Relaxed structures from a DFT study of interstitial O in amorphous Ga-Zn oxide (Ga:Zn = 2:1)

They can include metastable forms and reference structures, such as a clean host or a free molecule. Learned potentials proposed many of the starting structures, and made any amorphous part.

A periodic cell (Ga48O97Zn24), relaxed in r2SCAN:
169
Lattice="12.7739 0 0 0 12.7739 0 0 0 12.7739" pbc="T T T"
Ga 8.981 1.661 0.095
Ga 0.86 4.594 0.098
O 2.025 11.623 0.104
O 7.086 4.891 0.333
Ga 4.92 11.695 0.316
Ga 9.136 11.479 0.546
Ga 3.588 5.576 0.552
Ga 4.247 8.558 0.719
Zn 3.413 2.904 0.998
O 10.728 7.838 0.984
Ga 1.842 9.958 1.043
Ga 7.089 9.028 1.193
O 12.767 9.888 1.159
O 9.771 0.279 1.315
O 12.587 0.942 1.263
Ga 11.501 6.194 1.287
Zn 1.566 0.22 1.422
O 7.839 2.389 1.448
O 7.728 10.73 1.412
O 2.18 4.586 1.467
O 3.068 1.238 1.644
Ga 6.487 3.758 1.731
Zn 8.34 5.888 1.705
O 12.566 3.975 1.79
O 10.082 5.119 1.899
O 5.152 12.141 2.038
O 8.177 7.78 2.09
O 5.581 8.44 2.105
O 3.009 8.97 2.245
Ga 11.21 0.703 2.398
O 5.005 2.988 2.423
O 4.238 5.927 2.372
Ga 9.801 8.43 2.521
O 10.344 10.156 2.483
O 12.696 6.535 2.622
O 1.306 11.426 2.7
Ga 12.248 10.605 2.838
Ga 11.06 3.851 2.861
O 7.008 5.132 2.941
Zn 4.394 1.086 3.006
Ga 8.477 1.743 3.097
O 10.318 2.182 3.109
Ga 1.034 4.689 3.081
Zn 3.017 7.229 3.237
Ga 6.457 11.9 3.311
Zn 6.023 6.915 3.388
O 8.123 12.734 3.509
Zn 4.046 4.359 3.576
Zn 4.573 9.508 3.637
O 11.457 12.153 3.605
Zn 9.546 11.424 3.806
O 2.274 3.473 3.872
O 10.273 7.429 4.041
Ga 12.156 7.409 4.135
O 12.686 9.243 4.085
O 6.256 10.319 4.129
O 1.838 6.067 4.172
Ga 2.11 11.883 4.268
O 12.047 4.306 4.357
O 5.511 0.357 4.48
O 7.651 2.564 4.471
O 4.461 7.628 4.615
O 2.793 0.762 4.701
Zn 7.157 4.395 4.755
O 3.411 10.675 4.755
O 7.322 7.534 4.864
O 5.192 4.491 5.202
Ga 1.979 2.397 5.281
Ga 8.953 6.901 5.337
Zn 7.411 9.421 5.291
O 9.126 10.361 5.337
Zn 7.062 1.045 5.496
O 0.787 11.613 5.567
O 8.744 5.092 5.681
O 0.26 1.849 5.783
Ga 0.268 9.822 5.809
Ga 1.284 5.952 5.899
O 12.599 7.111 5.899
Zn 4.266 0.42 6.081
Ga 12.011 3.531 6.055
O 10.306 2.678 6.421
Ga 4.326 7.195 6.362
Ga 12.724 0.19 6.498
Ga 4.913 3.312 6.547
O 0.99 4.274 6.502
Ga 3.301 10.324 6.539
O 8.272 0.096 6.642
O 3.196 2.653 6.694
O 1.762 9.312 6.72
Ga 10.211 10.857 6.712
O 10.939 12.572 6.656
O 5.696 1.609 6.905
O 9.494 7.747 6.897
O 11.616 9.723 6.876
O 2.64 6.635 6.977
Ga 9.664 1.134 7.204
Ga 9.389 4.232 7.209
O 4.222 8.908 7.246
O 11.232 4.769 7.439
Zn 11.41 7.768 7.436
O 6.93 9.671 7.394
O 3.431 11.948 7.383
O 5.65 6.86 7.707
Zn 7.561 11.598 7.934
Zn 2.177 3.645 8.049
O 5.91 3.904 7.961
Ga 8.511 8.8 8.012
Ga 1.952 8.055 8.083
O 8.408 2.624 8.24
O 9.262 10.482 8.306
O 0.502 12.715 8.269
Ga 5.682 8.647 8.369
O 8.405 5.329 8.489
Ga 6.524 2.053 8.584
Ga 6.548 5.478 8.557
O 0.199 8.159 8.692
O 0.569 2.905 8.832
Ga 2.236 12.156 8.834
Ga 12.166 4.269 8.977
O 6.99 0.246 9.128
O 10.274 0.936 9.051
O 10.63 7.245 9.411
O 7.772 7.896 9.434
Ga 11.845 0.034 9.531
O 3.148 4.527 9.477
O 2.041 10.449 9.502
O 2.735 7.586 9.668
O 2.744 0.841 9.811
Ga 9.491 2.449 9.776
O 0.381 5.649 9.79
Ga 9.031 6.522 9.79
Zn 0.196 9.915 9.798
O 11.478 11.07 9.826
O 10.752 3.739 10.029
O 5.153 9.199 10.008
O 5.491 2.309 10.103
Ga 12.268 7.21 10.215
Ga 2.245 5.904 10.258
Zn 1.281 1.981 10.358
Zn 9.702 10.62 10.36
O 6.308 5.259 10.451
Zn 4.592 3.92 10.61
Zn 3.191 9.295 10.648
O 7.699 10.69 10.593
Zn 4.383 0.84 10.685
Ga 7.21 12.477 10.849
O 12.538 0.815 11.001
O 8.301 2.639 11.217
Ga 6.544 9.396 11.178
O 12.467 8.631 11.331
Ga 7.643 4.337 11.419
O 9.042 5.554 11.36
O 5.667 12.728 11.771
Zn 10.618 4.439 11.858
O 8.624 0.055 11.952
O 0.861 2.964 12.035
O 2.096 5.786 12.059
Zn 6.28 6.518 12.095
O 3.291 11.844 12.186
O 7.298 8.143 12.277
O 10.139 10.341 12.28
O 12.063 5.605 12.409
Ga 12.228 1.841 12.486
O 4.356 4.03 12.545
O 2.747 9.046 12.48
O 4.532 6.985 12.566
O 10.57 2.629 12.675
O 5.454 9.938 12.715
Ga 11.501 9.209 12.767

A periodic cell (Ga48O97Zn24), relaxed in HSE06:
169
Lattice="12.7739 0 0 0 12.7739 0 0 0 12.7739" pbc="T T T"
Ga 11.505 9.209 0.006
Ga 8.983 1.662 0.087
Ga 0.859 4.583 0.113
O 2.053 11.6 0.156
O 7.09 4.883 0.319
Ga 4.918 11.701 0.305
Ga 9.129 11.484 0.526
Ga 3.587 5.563 0.552
Ga 4.255 8.55 0.719
Zn 3.398 2.902 1.005
O 10.741 7.831 0.985
Ga 1.845 9.925 1.036
Ga 7.099 9.011 1.189
O 0.004 9.873 1.173
O 9.769 0.275 1.301
O 12.582 0.937 1.26
Ga 11.506 6.188 1.301
O 7.844 2.386 1.439
O 7.749 10.703 1.392
Zn 1.559 0.208 1.45
O 2.18 4.579 1.473
O 3.053 1.242 1.668
Ga 6.495 3.754 1.716
Zn 8.35 5.872 1.703
O 12.575 3.971 1.81
O 10.094 5.114 1.917
O 5.208 12.185 2.004
O 8.193 7.768 2.07
O 5.59 8.433 2.097
O 3.019 8.965 2.24
Ga 11.205 0.693 2.386
O 5.015 2.987 2.403
O 4.232 5.919 2.369
Ga 9.809 8.418 2.516
O 10.363 10.132 2.5
O 12.688 6.536 2.635
O 1.293 11.431 2.733
Ga 12.257 10.598 2.849
Ga 11.068 3.844 2.871
O 7.008 5.124 2.925
Zn 4.424 1.089 2.979
Ga 8.485 1.729 3.08
O 10.321 2.176 3.089
Ga 1.039 4.679 3.092
Zn 3.022 7.215 3.239
Ga 6.457 11.905 3.312
Zn 6.025 6.915 3.385
O 8.126 12.726 3.49
Zn 4.058 4.346 3.572
Zn 4.564 9.5 3.647
O 11.449 12.148 3.591
Zn 9.549 11.412 3.798
O 2.277 3.475 3.893
O 10.274 7.429 4.042
Ga 12.153 7.416 4.139
O 12.694 9.242 4.1
O 6.246 10.323 4.114
O 1.826 6.065 4.172
Ga 2.101 11.884 4.291
O 12.049 4.29 4.366
O 5.512 0.352 4.479
O 7.671 2.551 4.454
O 4.457 7.625 4.621
O 2.785 0.756 4.732
Zn 7.173 4.378 4.735
O 7.332 7.542 4.848
O 3.402 10.677 4.774
O 5.212 4.458 5.186
Ga 1.985 2.391 5.292
Ga 8.951 6.902 5.33
Zn 7.403 9.43 5.283
O 9.113 10.381 5.347
Zn 7.061 1.053 5.489
O 0.78 11.616 5.586
O 8.743 5.098 5.68
O 0.269 1.854 5.808
Ga 0.272 9.827 5.818
Ga 1.278 5.954 5.895
O 12.597 7.11 5.898
Zn 4.268 0.417 6.082
Ga 12.016 3.532 6.064
O 10.31 2.683 6.429
Ga 4.315 7.22 6.371
Ga 12.722 0.195 6.511
Ga 4.916 3.313 6.545
O 0.982 4.29 6.517
O 8.273 0.116 6.647
Ga 3.298 10.329 6.556
O 3.198 2.678 6.697
O 1.759 9.325 6.742
Ga 10.208 10.863 6.714
O 10.94 12.574 6.665
O 5.697 1.614 6.902
O 9.483 7.754 6.885
O 11.606 9.726 6.859
O 2.629 6.655 6.967
Ga 9.671 1.14 7.205
Ga 9.393 4.239 7.202
O 4.233 8.921 7.247
O 11.232 4.762 7.445
Zn 11.399 7.779 7.422
O 6.929 9.672 7.393
O 3.431 11.948 7.398
O 5.641 6.863 7.705
O 5.915 3.911 7.949
Zn 7.568 11.605 7.926
Ga 8.508 8.804 8.001
Zn 2.177 3.66 8.053
Ga 1.929 8.05 8.084
O 8.409 2.632 8.243
O 9.258 10.479 8.303
O 0.5 12.726 8.279
Ga 5.691 8.646 8.371
O 8.402 5.331 8.476
Ga 6.548 5.482 8.545
Ga 6.535 2.059 8.572
O 0.184 8.175 8.687
Ga 2.231 12.161 8.842
O 0.578 2.929 8.853
O 10.279 0.952 9.048
Ga 12.167 4.281 8.982
O 6.986 0.248 9.126
O 10.615 7.257 9.405
O 7.767 7.887 9.409
Ga 11.839 0.041 9.533
O 3.143 4.551 9.484
O 2.033 10.465 9.52
O 2.707 7.587 9.666
O 2.74 0.833 9.825
Ga 9.495 2.459 9.77
O 0.365 5.67 9.797
Ga 9.024 6.522 9.775
Zn 0.191 9.927 9.813
O 11.471 11.082 9.821
O 10.753 3.744 10.023
O 5.157 9.194 10.006
O 5.502 2.327 10.084
Ga 12.252 7.233 10.195
Ga 2.228 5.91 10.273
Zn 1.273 1.977 10.366
O 6.317 5.258 10.439
Zn 9.705 10.609 10.364
Zn 4.407 0.856 10.639
Zn 4.593 3.934 10.605
Zn 3.187 9.292 10.643
O 7.697 10.689 10.602
Ga 7.207 12.474 10.841
O 12.53 0.817 11.002
O 8.31 2.649 11.21
Ga 6.527 9.414 11.19
O 9.042 5.553 11.341
O 12.45 8.633 11.331
Ga 7.647 4.34 11.408
O 5.649 12.702 11.733
Zn 10.621 4.438 11.851
O 8.608 0.061 11.951
O 0.859 2.956 12.051
O 2.091 5.773 12.068
Zn 6.273 6.514 12.082
O 3.271 11.822 12.224
O 7.278 8.146 12.266
O 10.155 10.349 12.285
O 12.064 5.583 12.436
Ga 12.228 1.835 12.489
O 4.344 4.021 12.54
O 2.752 9.025 12.479
O 4.532 6.973 12.578
O 10.57 2.619 12.66
O 5.443 9.943 12.719

A periodic cell (Ga48O97Zn24, charge -1, net moment 1 μB), relaxed in r2SCAN:
169
Lattice="12.7739 0 0 0 12.7739 0 0 0 12.7739" pbc="T T T"
Ga 11.501 9.139 0.034
Ga 9 1.643 0.087
Ga 0.865 4.624 0.074
Ga 5.065 11.687 0.227
O 7.078 4.848 0.336
Ga 9.181 11.468 0.538
Ga 3.587 5.564 0.558
Ga 4.267 8.558 0.715
Zn 3.357 2.884 0.984
O 10.674 7.768 0.983
Ga 1.821 9.942 1.001
Zn 1.579 0.097 1.193
Ga 7.085 9.027 1.165
O 12.611 0.962 1.265
Ga 11.484 6.141 1.321
O 12.765 9.694 1.251
O 9.756 0.272 1.36
O 7.846 2.359 1.441
O 7.774 10.718 1.408
O 3.027 1.178 1.547
O 2.156 4.596 1.466
Ga 6.474 3.71 1.729
Zn 8.313 5.87 1.708
O 12.535 4.008 1.804
O 10.049 5.092 1.939
O 5.096 12.043 2.009
O 8.144 7.761 2.106
O 5.584 8.442 2.113
O 3 8.945 2.237
Ga 11.243 0.684 2.397
O 4.974 2.945 2.399
O 4.228 5.905 2.388
Ga 9.78 8.39 2.527
O 10.35 10.107 2.497
O 12.674 6.537 2.647
O 1.293 11.41 2.66
Ga 12.257 10.559 2.849
Zn 4.343 1.031 2.929
Ga 11.043 3.829 2.891
O 6.98 5.1 2.935
Ga 8.493 1.696 3.078
O 10.334 2.148 3.13
Ga 1.015 4.716 3.087
Zn 3.009 7.223 3.238
Ga 6.417 11.884 3.291
Zn 6.013 6.913 3.388
O 8.092 12.703 3.517
Zn 4.05 4.331 3.572
Zn 4.538 9.515 3.613
O 11.452 12.117 3.591
Zn 9.526 11.393 3.773
O 2.257 3.484 3.86
O 10.256 7.418 4.067
O 12.69 9.231 4.126
O 1.819 6.081 4.193
Ga 12.141 7.408 4.165
O 6.214 10.324 4.152
Ga 2.078 11.893 4.222
O 5.481 0.37 4.434
O 7.672 2.539 4.447
O 12.024 4.313 4.377
O 4.456 7.623 4.618
O 2.767 0.773 4.651
Zn 7.165 4.365 4.744
O 3.375 10.687 4.737
O 7.307 7.53 4.879
O 5.203 4.441 5.191
Ga 1.963 2.401 5.263
Zn 7.381 9.421 5.297
O 9.1 10.357 5.327
Ga 8.936 6.902 5.365
Zn 7.043 1.032 5.468
O 0.776 11.628 5.553
O 8.721 5.09 5.701
O 0.242 1.866 5.768
Ga 0.265 9.838 5.837
Ga 1.283 5.978 5.929
O 12.575 7.105 5.93
Zn 4.247 0.435 6.032
Ga 12.001 3.551 6.078
O 10.291 2.689 6.433
Ga 4.309 7.231 6.372
Ga 12.697 0.204 6.471
O 0.983 4.291 6.515
Ga 3.272 10.364 6.527
O 8.246 0.101 6.643
Ga 4.902 3.294 6.555
O 10.913 12.58 6.615
O 3.177 2.645 6.68
Ga 10.188 10.863 6.695
O 1.754 9.338 6.753
O 5.694 1.595 6.898
O 9.476 7.752 6.927
O 11.591 9.732 6.87
O 2.633 6.678 6.991
Ga 9.646 1.137 7.189
Ga 9.364 4.236 7.234
O 4.228 8.96 7.21
O 3.413 11.996 7.348
O 6.928 9.676 7.407
O 11.209 4.777 7.457
Zn 11.405 7.792 7.462
O 5.629 6.891 7.742
Zn 7.561 11.601 7.946
O 5.866 3.892 7.991
Ga 8.502 8.819 8.037
Zn 2.169 3.641 8.059
Ga 1.973 8.113 8.153
O 0.479 12.762 8.239
O 8.377 2.635 8.252
O 9.266 10.5 8.306
Ga 5.631 8.697 8.379
O 8.367 5.36 8.496
Ga 6.479 2.014 8.609
Ga 6.502 5.473 8.574
O 0.196 8.206 8.715
O 0.548 2.918 8.832
Ga 2.228 12.256 8.805
O 10.267 0.936 9.026
Ga 12.161 4.292 8.994
O 7.008 0.228 9.161
O 10.633 7.226 9.423
Ga 11.848 0.058 9.525
O 3.134 4.529 9.486
O 7.795 7.947 9.502
O 2.051 10.537 9.46
O 2.776 7.628 9.688
O 2.762 0.92 9.781
Ga 9.484 2.438 9.769
O 0.388 5.662 9.801
Ga 9.023 6.529 9.809
O 11.514 11.088 9.829
Zn 0.256 9.946 9.895
O 10.738 3.735 10.031
O 5.204 9.323 10.009
O 5.405 2.214 10.1
Ga 2.285 5.965 10.247
Ga 12.284 7.228 10.21
Zn 1.294 2.01 10.361
Zn 9.754 10.655 10.385
O 6.287 5.226 10.462
Zn 4.54 3.836 10.613
O 7.773 10.701 10.645
Zn 4.393 0.683 10.818
Zn 3.329 9.95 10.832
Ga 7.307 12.501 10.89
O 12.516 0.868 10.986
Ga 6.656 9.329 11.126
O 8.295 2.614 11.214
Ga 7.629 4.31 11.418
O 9.025 5.534 11.361
O 12.475 8.623 11.356
O 3.708 11.772 11.737
O 8.836 0.043 11.874
Zn 10.61 4.44 11.856
O 5.984 0.182 12.025
O 0.866 2.98 12.044
O 2.11 5.798 12.051
Zn 6.282 6.488 12.101
O 7.351 8.081 12.274
O 10.194 10.318 12.305
O 12.051 5.603 12.421
Ga 12.229 1.863 12.495
O 4.328 4.007 12.548
O 2.814 9.082 12.467
O 4.555 6.962 12.604
O 10.569 2.644 12.7
O 5.576 9.893 12.713
O 1.628 11.48 12.693

A periodic cell (Ga48O97Zn24, charge -1, net moment 1 μB), relaxed in HSE06:
169
Lattice="12.7739 0 0 0 12.7739 0 0 0 12.7739" pbc="T T T"
Ga 11.51 9.137 0.038
Ga 8.998 1.645 0.078
Ga 0.861 4.609 0.085
Ga 5.086 11.71 0.233
O 7.078 4.847 0.324
Ga 9.179 11.474 0.506
Ga 3.581 5.559 0.555
Ga 4.273 8.565 0.723
Zn 3.355 2.892 0.994
O 10.693 7.765 0.985
Ga 1.828 9.944 1.043
Zn 1.575 0.114 1.23
Ga 7.095 9.014 1.156
O 9.745 0.268 1.348
O 12.596 0.949 1.252
Ga 11.489 6.135 1.33
O 12.771 9.705 1.251
O 7.849 2.358 1.433
O 7.804 10.689 1.378
O 3.034 1.181 1.55
O 2.156 4.588 1.468
Ga 6.482 3.709 1.715
Zn 8.321 5.853 1.699
O 12.545 3.996 1.822
O 10.061 5.087 1.951
O 5.133 12.071 2.01
O 8.159 7.747 2.081
O 5.596 8.441 2.107
O 3.013 8.941 2.252
Ga 11.231 0.676 2.381
O 4.987 2.947 2.387
O 4.223 5.896 2.384
Ga 9.785 8.374 2.523
O 10.364 10.08 2.522
O 12.668 6.532 2.655
O 1.31 11.393 2.664
Zn 4.37 1.037 2.912
Ga 11.051 3.821 2.896
O 6.982 5.093 2.923
Ga 12.254 10.545 2.856
Ga 8.496 1.683 3.062
O 10.333 2.141 3.111
Ga 1.021 4.703 3.092
Zn 3.02 7.206 3.246
Ga 6.41 11.895 3.322
Zn 6.023 6.916 3.383
O 8.091 12.695 3.501
Zn 4.063 4.323 3.571
Zn 4.54 9.503 3.632
O 11.454 12.111 3.567
Zn 9.525 11.381 3.764
O 2.262 3.482 3.87
O 10.259 7.411 4.065
O 12.704 9.225 4.132
O 1.809 6.074 4.189
Ga 12.14 7.407 4.165
O 6.21 10.327 4.155
Ga 2.081 11.88 4.234
O 7.687 2.529 4.431
O 12.024 4.296 4.383
O 5.48 0.376 4.45
O 4.462 7.615 4.626
O 2.757 0.761 4.659
Zn 7.176 4.351 4.727
O 3.369 10.679 4.758
O 7.323 7.536 4.862
O 5.218 4.414 5.186
Ga 1.965 2.389 5.259
Zn 7.381 9.425 5.299
O 9.093 10.374 5.335
Ga 8.938 6.898 5.361
Zn 7.043 1.052 5.475
O 0.766 11.624 5.548
O 8.718 5.092 5.702
O 0.249 1.865 5.778
Ga 0.274 9.833 5.84
Ga 1.28 5.972 5.921
O 12.578 7.101 5.925
Zn 4.239 0.446 6.043
Ga 12.002 3.548 6.081
O 10.291 2.688 6.439
Ga 4.307 7.249 6.381
Ga 12.697 0.202 6.47
O 0.975 4.298 6.523
Ga 3.27 10.367 6.547
O 8.248 0.117 6.645
Ga 4.902 3.298 6.562
O 10.916 12.575 6.616
O 3.179 2.651 6.67
Ga 10.189 10.861 6.696
O 1.751 9.35 6.78
O 11.588 9.729 6.848
O 5.693 1.604 6.905
O 9.467 7.758 6.914
O 2.628 6.691 6.97
Ga 9.654 1.135 7.186
Ga 9.363 4.235 7.228
O 4.239 8.969 7.212
Zn 11.397 7.796 7.448
O 6.926 9.675 7.41
O 3.405 12 7.355
O 11.204 4.765 7.457
O 5.624 6.897 7.745
Zn 7.569 11.605 7.94
O 5.853 3.901 7.997
Ga 8.498 8.818 8.03
Zn 2.162 3.631 8.055
Ga 1.959 8.092 8.15
O 0.475 12.769 8.235
O 8.371 2.642 8.255
O 9.265 10.492 8.3
Ga 5.635 8.701 8.388
O 8.362 5.358 8.485
Ga 6.48 2.013 8.612
Ga 6.502 5.478 8.568
O 0.188 8.214 8.708
O 0.541 2.928 8.838
Ga 2.221 12.27 8.808
O 10.269 0.948 9.018
Ga 12.153 4.295 8.993
O 7.012 0.227 9.159
O 10.625 7.228 9.412
Ga 11.842 0.062 9.516
O 3.114 4.518 9.493
O 7.795 7.935 9.48
O 2.045 10.569 9.489
O 2.755 7.595 9.675
O 2.755 0.926 9.784
Ga 9.479 2.443 9.761
O 0.366 5.668 9.804
Ga 9.019 6.527 9.794
O 11.513 11.096 9.815
Zn 0.253 9.951 9.896
O 10.734 3.733 10.024
O 5.205 9.338 10.009
O 5.407 2.211 10.096
Ga 12.274 7.241 10.189
Ga 2.264 5.948 10.253
Zn 1.281 2.01 10.362
Zn 9.761 10.645 10.385
O 6.293 5.227 10.454
Zn 4.539 3.834 10.604
O 7.777 10.703 10.657
Zn 4.391 0.686 10.829
Zn 3.324 10.033 10.876
Ga 7.314 12.504 10.883
O 12.505 0.868 10.978
Ga 6.633 9.358 11.144
O 8.3 2.626 11.208
O 9.027 5.533 11.344
O 12.461 8.62 11.349
Ga 7.633 4.317 11.41
Zn 10.611 4.436 11.846
O 3.708 11.81 11.784
O 8.846 0.051 11.858
O 6.011 0.187 12.027
O 0.858 2.97 12.055
O 2.099 5.782 12.056
Zn 6.255 6.487 12.083
O 7.319 8.083 12.259
O 10.217 10.326 12.305
O 12.05 5.578 12.445
Ga 12.222 1.853 12.488
O 4.321 4.01 12.542
O 2.822 9.12 12.496
O 4.539 6.968 12.618
O 10.567 2.635 12.688
O 5.571 9.91 12.723
O 1.604 11.486 12.709

A periodic cell (Ga48O97Zn24, charge -1, net moment 1 μB), relaxed in r2SCAN:
169
Lattice="12.7739 0 0 0 12.7739 0 0 0 12.7739" pbc="T T T"
Ga 11.476 9.259 0.008
Ga 8.947 1.674 0.101
Ga 0.91 4.564 0.054
O 7.119 4.932 0.339
O 2.747 11.58 0.422
Ga 4.588 11.748 0.371
Ga 9.024 11.503 0.506
Ga 3.634 5.563 0.562
Ga 4.198 8.542 0.715
Zn 3.45 2.906 1.015
O 10.776 7.857 1.012
Ga 1.91 10.022 1.041
O 0.032 10.004 1.085
O 9.806 0.26 1.219
O 12.645 0.857 1.212
Ga 11.539 6.202 1.244
Ga 7.086 9.013 1.23
Zn 1.646 0.134 1.379
O 7.86 2.439 1.467
O 2.2 4.57 1.451
O 7.719 10.704 1.49
O 3.034 1.296 1.734
Ga 6.495 3.795 1.728
O 12.59 3.958 1.732
Zn 8.373 5.874 1.705
O 10.12 5.108 1.834
O 5.316 12.37 1.913
O 8.203 7.765 2.063
O 5.571 8.416 2.095
Ga 11.227 0.668 2.328
O 3.013 8.962 2.252
O 5.03 3.017 2.444
O 4.249 5.915 2.372
Ga 9.812 8.419 2.546
O 10.389 10.124 2.507
O 12.691 6.51 2.621
O 1.295 11.436 2.747
Ga 11.081 3.825 2.796
Ga 12.272 10.605 2.829
Zn 4.449 1.117 3.006
O 10.339 2.157 3.047
O 7.024 5.157 2.951
Ga 8.49 1.765 3.11
Ga 1.045 4.645 3.057
Zn 3.013 7.218 3.214
Ga 6.488 11.903 3.237
Zn 6.037 6.929 3.402
O 8.153 12.748 3.478
Zn 4.039 4.356 3.598
Zn 4.548 9.507 3.649
O 11.455 12.158 3.577
Zn 9.56 11.418 3.792
O 2.283 3.446 3.869
O 1.849 6.038 4.138
O 10.259 7.407 4.068
Ga 12.141 7.392 4.127
O 12.692 9.22 4.08
O 6.239 10.329 4.071
O 12.058 4.243 4.306
Ga 2.089 11.922 4.312
O 5.5 0.328 4.482
O 7.641 2.578 4.47
O 4.439 7.638 4.594
O 2.757 0.785 4.802
Zn 7.127 4.406 4.767
O 3.383 10.686 4.773
O 7.32 7.576 4.876
O 5.171 4.522 5.221
Zn 7.341 9.476 5.345
O 9.107 10.334 5.296
Ga 1.961 2.461 5.351
Ga 8.933 6.931 5.393
Zn 7.019 1.06 5.483
O 0.747 11.594 5.582
O 8.694 5.114 5.708
O 0.237 1.812 5.792
Ga 0.234 9.806 5.815
Ga 1.272 5.902 5.851
O 12.591 7.061 5.887
Ga 11.979 3.455 6.013
Zn 4.25 0.465 6.111
O 10.241 2.615 6.334
Ga 4.28 7.189 6.333
O 1.019 4.2 6.397
Ga 12.664 0.164 6.5
O 8.192 0.109 6.65
Ga 4.921 3.401 6.628
Ga 3.277 10.331 6.557
O 10.885 12.518 6.624
Ga 10.159 10.791 6.711
O 3.213 2.704 6.751
O 1.724 9.326 6.756
O 5.681 1.667 6.916
O 2.589 6.619 6.944
O 11.578 9.658 6.877
O 9.489 7.714 6.987
Ga 9.631 1.092 7.175
Ga 9.372 4.191 7.178
O 4.189 8.902 7.232
O 11.232 4.668 7.318
O 6.887 9.678 7.397
O 3.381 11.954 7.416
Zn 11.426 7.663 7.453
O 5.505 6.792 7.673
O 6.043 3.98 7.959
Zn 7.51 11.606 7.965
Zn 2.145 3.692 8.077
Ga 1.923 8.017 8.066
Ga 8.462 8.764 8.115
O 8.438 2.629 8.235
O 9.172 10.525 8.266
O 0.41 12.679 8.282
Ga 5.636 8.617 8.394
O 8.495 5.323 8.542
Ga 6.576 2.098 8.561
Ga 6.636 5.616 8.592
O 0.182 8.124 8.723
O 0.492 3.024 8.778
Ga 2.145 12.127 8.835
O 10.228 0.898 9.03
Ga 12.091 4.455 8.971
O 6.917 0.266 9.15
O 7.23 7.662 9.154
O 11.066 6.383 9.294
O 3.296 4.503 9.434
Ga 11.737 12.709 9.549
O 2.767 7.576 9.628
O 1.945 10.461 9.58
Ga 9.517 2.435 9.769
O 0.624 5.596 9.779
Ga 9.324 6.435 9.79
O 9.266 8.317 9.841
Zn 0.1 9.87 9.766
O 2.607 0.798 9.859
O 11.365 10.983 9.854
O 5.016 9.295 9.991
O 5.557 2.344 10.098
O 10.805 3.672 10.059
Zn 1.123 2.006 10.245
Ga 2.416 5.872 10.242
Ga 12.436 7.087 10.298
Zn 9.591 10.305 10.366
Zn 4.339 0.966 10.454
O 6.349 5.26 10.483
Zn 4.697 3.962 10.644
O 7.554 10.71 10.632
Zn 3.109 9.251 10.653
Ga 6.984 12.47 10.885
O 12.473 0.777 10.973
O 8.335 2.667 11.218
O 12.326 8.588 11.3
Ga 6.306 9.53 11.256
Ga 7.713 4.38 11.434
O 9.127 5.571 11.413
O 5.278 12.565 11.621
Zn 10.672 4.393 11.878
O 0.845 2.935 11.994
O 2.184 5.737 12.038
O 8.307 0.094 12.081
Zn 6.31 6.565 12.051
O 7.178 8.261 12.262
O 10.075 10.354 12.309
O 12.128 5.621 12.359
Ga 12.234 1.8 12.475
O 2.63 8.946 12.471
O 4.429 4.016 12.579
O 4.547 6.985 12.553
O 10.581 2.598 12.704
O 5.24 10.019 12.765
